Relaxed surfaces of HgZn3S4 (Pmn21)

Miller indices refer to the conventional cell with roughly a = 7.9 Å, b = 6.8 Å, c = 6.5 Å. A slab's termination, or an adsorbate's site, needn't be the most stable one. Unless it was free, the lattice is the bulk crystal's, which may come from another functional.

A (010) slab (4 Hg, 16 S and 12 Zn atoms), relaxed in r2SCAN+rVV10:
32
Lattice="6.3772 0 0 0 7.7515 0 0 0 25.4016" pbc="T T F"
S 0.543 3.876 6.905
S 0.851 0 7.062
Hg 2.836 3.876 7.596
Zn 2.947 0 7.731
Zn 0.12 1.931 8.108
Zn 0.12 5.821 8.108
S 4.132 1.842 8.323
S 4.132 5.91 8.323
S 0.946 2.053 10.338
S 0.946 5.699 10.338
Zn 3.274 1.94 10.515
Zn 3.274 5.812 10.515
Hg 0.057 0 11.521
Zn 0.088 3.876 11.478
S 4.131 3.876 11.468
S 3.893 0 11.664
S 0.705 3.876 13.738
S 0.943 0 13.933
Zn 3.277 0 13.923
Hg 3.246 3.876 13.881
Zn 0.085 1.936 14.886
Zn 0.085 5.815 14.886
S 4.135 1.823 15.064
S 4.135 5.929 15.064
S 0.943 2.034 17.079
S 0.943 5.718 17.079
Zn 3.309 1.945 17.294
Zn 3.309 5.806 17.294
Zn 6.136 3.876 17.671
Hg 6.025 0 17.806
S 4.039 3.876 18.34
S 3.732 0 18.497

A (010) slab (4 Hg, 16 S and 12 Zn atoms), relaxed in r2SCAN+rVV10:
32
Lattice="6.3772 0 0 0 7.7515 0 0 0 25.4458" pbc="T T F"
S 0.855 2.075 6.897
S 0.855 5.676 6.897
Zn 2.923 1.968 7.665
Zn 2.923 5.784 7.665
Hg 0.125 0 8.052
Zn 0.112 3.876 8.109
S 4.109 3.876 8.092
S 3.897 0 8.334
S 0.678 3.876 10.408
S 0.914 0 10.586
Zn 3.234 0 10.597
Hg 3.207 3.876 10.573
Zn 0.095 1.931 11.575
Zn 0.095 5.821 11.575
S 4.139 1.819 11.701
S 4.139 5.932 11.701
S 0.951 2.057 13.744
S 0.951 5.695 13.744
Zn 3.283 1.945 13.871
Zn 3.283 5.806 13.871
Zn 0.046 3.876 14.849
Hg 0.019 0 14.873
S 4.103 3.876 14.86
S 3.866 0 15.038
S 0.709 3.876 17.112
Zn 3.3 0 17.337
S 0.92 0 17.354
Hg 3.313 3.876 17.393
Zn 6.112 1.908 17.781
Zn 6.112 5.844 17.781
S 4.043 1.801 18.548
S 4.043 5.951 18.548

A (120) slab (8 Hg, 32 S and 24 Zn atoms), relaxed in r2SCAN+rVV10:
64
Lattice="6.3772 0 0 0 16.8918 0 0 0 25.8427" pbc="T T F"
S 0.888 14.594 7.034
S 4.091 0.042 7.244
S 0.919 4.264 7.613
Zn 3.011 15.003 7.582
Zn 6.223 16.448 7.74
S 3.793 6.804 8.015
Zn 2.998 4.717 8.301
Hg 6.143 6.272 8.386
S 0.58 10.997 8.366
Zn 0.132 13.232 8.753
S 4.143 13.457 8.84
Hg 2.886 11.28 9.001
S 0.935 0.949 9.202
Zn 3.283 0.896 9.224
Zn 0.088 3.102 9.423
S 4.116 3.072 9.433
Zn 3.237 7.585 10.112
S 0.907 7.638 10.234
Zn 0.075 9.835 10.287
S 4.127 9.707 10.497
S 0.949 14.071 10.826
Zn 3.286 14.241 10.887
S 3.884 16.489 11.137
Hg 0.052 16.43 11.16
S 0.689 3.99 11.537
Hg 3.229 3.997 11.688
Zn 0.088 6.242 11.916
S 4.129 6.372 11.9
S 0.95 10.744 12.279
Zn 3.278 10.636 12.464
S 4.138 12.819 12.526
Zn 0.096 12.873 12.621
Zn 3.284 0.461 13.221
S 0.949 0.515 13.317
Zn 0.09 2.699 13.379
S 4.139 2.591 13.564
S 0.94 6.963 13.943
Zn 3.277 7.093 13.927
Hg 0.041 9.337 14.155
S 3.878 9.345 14.306
S 0.695 13.737 14.706
Hg 3.24 13.796 14.683
Zn 0.098 15.985 14.956
S 4.138 16.156 15.016
S 0.938 3.628 15.346
Zn 3.264 3.499 15.556
S 4.096 5.697 15.609
Zn 0.049 5.75 15.731
Zn 3.276 10.232 16.419
S 0.928 10.263 16.41
Zn 0.095 12.438 16.619
S 4.124 12.385 16.641
Hg 6.075 2.055 16.842
S 0.954 16.769 17.002
Zn 3.32 0.103 17.09
S 3.769 2.338 17.476
Hg 2.954 7.063 17.456
Zn 6.187 8.617 17.541
S 0.605 6.531 17.827
Zn 3.035 13.779 18.103
S 4.107 9.07 18.23
Zn 6.2 15.224 18.261
S 0.902 13.293 18.599
S 4.076 15.632 18.809

A (110) slab (6 Hg, 24 S and 18 Zn atoms), relaxed in r2SCAN+rVV10:
48
Lattice="6.3772 0 0 0 10.2506 0 0 0 28.4869" pbc="T T F"
S 3.753 9.643 6.999
S 0.922 7.072 7.407
Hg 6.069 9.162 7.479
Zn 2.993 7.743 7.923
S 4.059 2.989 8.225
Zn 3.274 0.891 8.708
S 0.912 0.782 8.864
Zn 6.164 2.748 8.871
Zn 0.073 6.533 9.482
S 4.105 6.483 9.475
Zn 3.269 4.319 9.906
S 0.925 4.417 9.918
S 4.128 0.162 10.792
Zn 0.086 10.231 10.906
S 0.691 7.995 11.238
Hg 3.24 8.087 11.307
S 3.867 3.695 12.12
Hg 0.023 3.681 12.21
Zn 3.273 1.463 12.509
S 0.943 1.331 12.594
Zn 0.087 7.329 13.394
S 4.137 7.276 13.529
Zn 3.265 5.148 13.835
S 0.94 5.235 13.976
S 4.129 0.612 14.511
Zn 0.076 0.699 14.652
S 0.948 8.822 14.958
Zn 3.275 8.769 15.093
S 4.132 4.516 15.893
Zn 0.084 4.384 15.978
Hg 3.211 2.166 16.277
S 0.678 2.152 16.367
Hg 0.051 8.01 17.18
S 3.879 8.103 17.249
Zn 3.275 5.867 17.581
S 0.939 5.685 17.695
S 4.113 1.43 18.569
Zn 0.08 1.528 18.581
S 0.917 9.614 19.012
Zn 3.262 9.565 19.005
Zn 2.976 3.099 19.616
S 4.101 5.065 19.623
Zn 0.085 4.956 19.779
S 0.87 2.858 20.261
Zn 6.181 8.355 20.564
Hg 2.88 6.935 21.008
S 4.111 9.025 21.08
S 0.564 6.454 21.488

A (100) slab (4 Hg, 16 S and 12 Zn atoms), relaxed in r2SCAN+rVV10 with the first 16 atoms held:
32
Lattice="6.3772 0 0 0 6.7074 0 0 0 27.8194" pbc="T T F"
S 4.084 2.299 10.946
Zn 0.033 2.254 11.065
Zn 3.222 4.454 11.055
S 0.896 4.408 11.174
S 0.64 1.077 12.998
Hg 3.174 1.102 12.998
S 4.074 5.422 12.998
Zn 0.021 5.537 12.998
S 0.896 4.408 14.822
Zn 0.033 2.254 14.931
Zn 3.222 4.454 14.941
S 4.084 2.299 15.05
Zn 3.21 1.17 16.874
S 0.885 1.285 16.874
S 3.828 5.631 16.874
Hg 6.363 5.605 16.874
S 0.889 4.472 6.896
S 4.065 2.217 7.135
Zn 6.21 2.633 7.64
Zn 2.983 4.125 7.629
Zn 3.262 1.197 9.043
Hg 0.05 5.559 9.008
S 0.905 1.274 9.141
S 3.858 5.63 9.136
S 4.059 2.263 18.729
Zn 0.015 2.257 18.835
Zn 3.259 4.437 18.838
S 0.905 4.418 18.956
Zn 6.15 5.893 20.277
Hg 2.885 0.676 20.406
S 0.557 1.214 20.828
S 4.071 5.299 20.827

A (120) slab (8 Hg, 32 S and 24 Zn atoms), relaxed in r2SCAN+rVV10:
64
Lattice="6.3772 0 0 0 16.8918 0 0 0 26.0147" pbc="T T F"
S 0.582 1.161 6.981
S 4.153 3.88 7.291
Hg 2.847 1.844 7.412
S 0.935 8.067 7.598
Zn 6.175 3.085 7.835
S 4.115 10.184 7.832
Zn 3.039 8.283 8.346
Zn 6.23 9.825 8.487
S 0.873 14.616 8.584
S 4.099 0.009 8.933
Zn 0.087 16.76 8.869
Zn 2.979 14.959 9.183
S 0.944 4.318 9.399
Zn 3.299 4.471 9.364
Hg 0.062 6.726 9.525
S 3.889 6.702 9.771
Hg 3.241 11.116 9.995
S 0.69 11.092 10.189
Zn 0.091 13.387 10.346
S 4.121 13.473 10.47
S 0.935 0.948 10.813
Zn 3.279 0.91 10.932
S 4.126 3.078 11.067
Zn 0.087 3.081 11.194
S 0.919 7.609 11.825
Zn 3.251 7.605 11.846
S 4.115 9.743 12.035
Zn 0.072 9.776 12.047
S 0.937 14.075 12.424
Zn 3.266 14.201 12.522
Hg 0.051 16.437 12.738
S 3.881 16.467 12.768
S 0.693 3.982 13.247
Hg 3.239 4.012 13.276
Zn 0.077 6.248 13.493
S 4.125 6.374 13.591
S 0.926 10.706 13.98
Zn 3.26 10.673 13.968
Zn 0.062 12.844 14.168
S 4.107 12.84 14.19
Zn 3.276 0.476 14.821
S 0.937 0.479 14.948
Zn 0.091 2.647 15.083
S 4.124 2.609 15.201
S 0.932 6.976 15.545
Zn 3.279 7.062 15.669
S 3.878 9.357 15.826
Hg 0.052 9.333 16.019
S 0.7 13.747 16.244
Hg 3.25 13.723 16.49
S 4.132 16.131 16.616
Zn 0.111 15.978 16.651
Zn 6.167 5.49 16.831
S 0.91 3.548 17.082
Zn 3.275 3.689 17.146
S 4.062 5.833 17.431
Zn 3.042 10.624 17.528
Zn 6.228 12.166 17.669
Zn 2.986 0.472 18.18
S 0.927 10.265 18.182
S 4.124 12.382 18.417
Hg 6.036 1.713 18.602
S 0.964 16.569 18.724
S 3.77 2.396 19.034

A (110) slab (6 Hg, 24 S and 18 Zn atoms), relaxed in r2SCAN+rVV10:
48
Lattice="6.3772 0 0 0 10.2506 0 0 0 28.7643" pbc="T T F"
S 4.07 2.079 6.964
S 0.904 10.234 7.359
Zn 6.179 1.91 7.679
Zn 3.006 0.414 8.017
S 4.092 6.135 8.226
Hg 3.331 3.802 8.652
S 0.727 3.6 8.923
Zn 6.128 5.66 8.979
Hg 0.021 9.533 9.598
S 3.855 9.532 9.813
Zn 3.265 7.244 10.057
S 0.921 7.195 10.182
S 4.096 2.911 11.044
Zn 0.051 2.902 11.095
S 0.907 0.792 11.531
Zn 3.242 0.804 11.489
S 4.105 6.478 12.108
Zn 0.057 6.564 12.261
S 0.923 4.437 12.599
Zn 3.258 4.366 12.64
S 4.116 0.141 13.523
Zn 0.063 10.241 13.539
Hg 3.21 8.047 13.903
S 0.673 8.02 13.956
S 3.862 3.689 14.808
Hg 0.022 3.661 14.862
S 0.927 1.317 15.241
Zn 3.252 1.467 15.226
Zn 0.07 7.342 16.124
S 4.112 7.272 16.165
Zn 3.246 5.145 16.503
S 0.916 5.231 16.656
S 4.096 0.666 17.234
Zn 0.053 0.654 17.275
S 0.907 8.798 17.72
Zn 3.24 8.807 17.669
S 4.109 4.514 18.583
Zn 0.077 4.465 18.707
S 0.666 2.176 18.951
Hg 3.21 2.175 19.167
Zn 2.94 6.049 19.786
S 3.916 8.108 19.841
Hg 0.143 7.907 20.113
S 0.903 5.573 20.538
Zn 6.194 1.044 20.748
Zn 2.99 9.799 21.085
S 4.092 1.475 21.405
S 0.882 9.63 21.8

A (100) slab (4 Hg, 16 S and 12 Zn atoms), relaxed in r2SCAN+rVV10:
32
Lattice="6.3772 0 0 0 6.7074 0 0 0 29.633" pbc="T T F"
S 3.855 2.274 6.778
Zn 3.86 4.104 7.784
Zn 3.097 1.359 8.685
S 0.765 1.499 8.77
S 3.877 5.793 9.157
Hg 0.181 6.058 9.561
S 4.016 2.337 10.701
Zn 6.35 2.249 10.799
Zn 3.239 4.498 11.016
S 0.878 4.379 11.15
Hg 3.127 1.156 12.737
S 0.584 1.103 12.802
S 4.032 5.467 12.964
Zn 6.358 5.562 12.98
Zn 6.361 2.253 14.751
S 0.845 4.413 14.775
S 4.034 2.295 14.858
Zn 3.173 4.454 14.882
Zn 3.169 1.146 16.653
S 0.844 1.24 16.668
S 3.773 5.604 16.831
Hg 6.315 5.552 16.896
S 4.067 2.329 18.483
Zn 0.051 2.21 18.616
Zn 3.161 4.458 18.834
S 0.828 4.37 18.932
Hg 3.369 0.65 20.072
S 0.688 0.915 20.476
S 3.954 5.208 20.863
Zn 6.286 5.349 20.948
Zn 0.671 2.603 21.849
S 0.666 4.434 22.855

A (010) slab (6 Hg, 24 S and 18 Zn atoms), relaxed in r2SCAN+rVV10 with the first 16 atoms held:
48
Lattice="6.3772 0 0 0 7.7515 0 0 0 32.109" pbc="T T F"
S 0.64 3.876 13.777
Hg 3.174 3.876 13.803
Zn 3.21 0 13.871
S 0.885 0 13.986
S 4.084 1.824 15
Zn 0.033 1.943 14.955
Zn 0.033 5.809 14.955
S 4.084 5.928 15
S 0.896 2.052 17.109
S 0.896 5.699 17.109
Zn 3.222 1.933 17.154
Zn 3.222 5.819 17.154
S 4.074 3.876 18.123
Zn 0.021 3.876 18.238
S 3.828 0 18.332
Hg 6.363 0 18.306
S 0.487 3.876 6.921
S 0.793 0 7.074
Hg 2.788 3.876 7.582
Zn 2.895 0 7.72
Zn 0.071 1.931 8.127
Zn 0.071 5.821 8.127
S 4.08 1.841 8.304
S 4.08 5.91 8.304
S 0.894 2.05 10.357
S 0.894 5.702 10.357
Zn 3.222 1.936 10.493
Zn 3.222 5.815 10.493
S 4.092 3.876 11.431
Zn 0.052 3.876 11.51
Hg 0.028 0 11.578
S 3.85 0 11.634
S 0.662 3.876 20.475
Hg 3.217 3.876 20.531
Zn 3.24 0 20.599
S 0.903 0 20.678
Zn 0.033 1.939 21.616
Zn 0.033 5.812 21.616
S 4.082 1.826 21.752
S 4.082 5.925 21.752
S 0.891 2.035 23.805
S 0.891 5.717 23.805
Zn 3.259 1.945 23.982
Zn 3.259 5.806 23.982
Zn 6.083 3.876 24.389
Hg 5.977 0 24.527
S 3.981 3.876 25.035
S 3.676 0 25.188
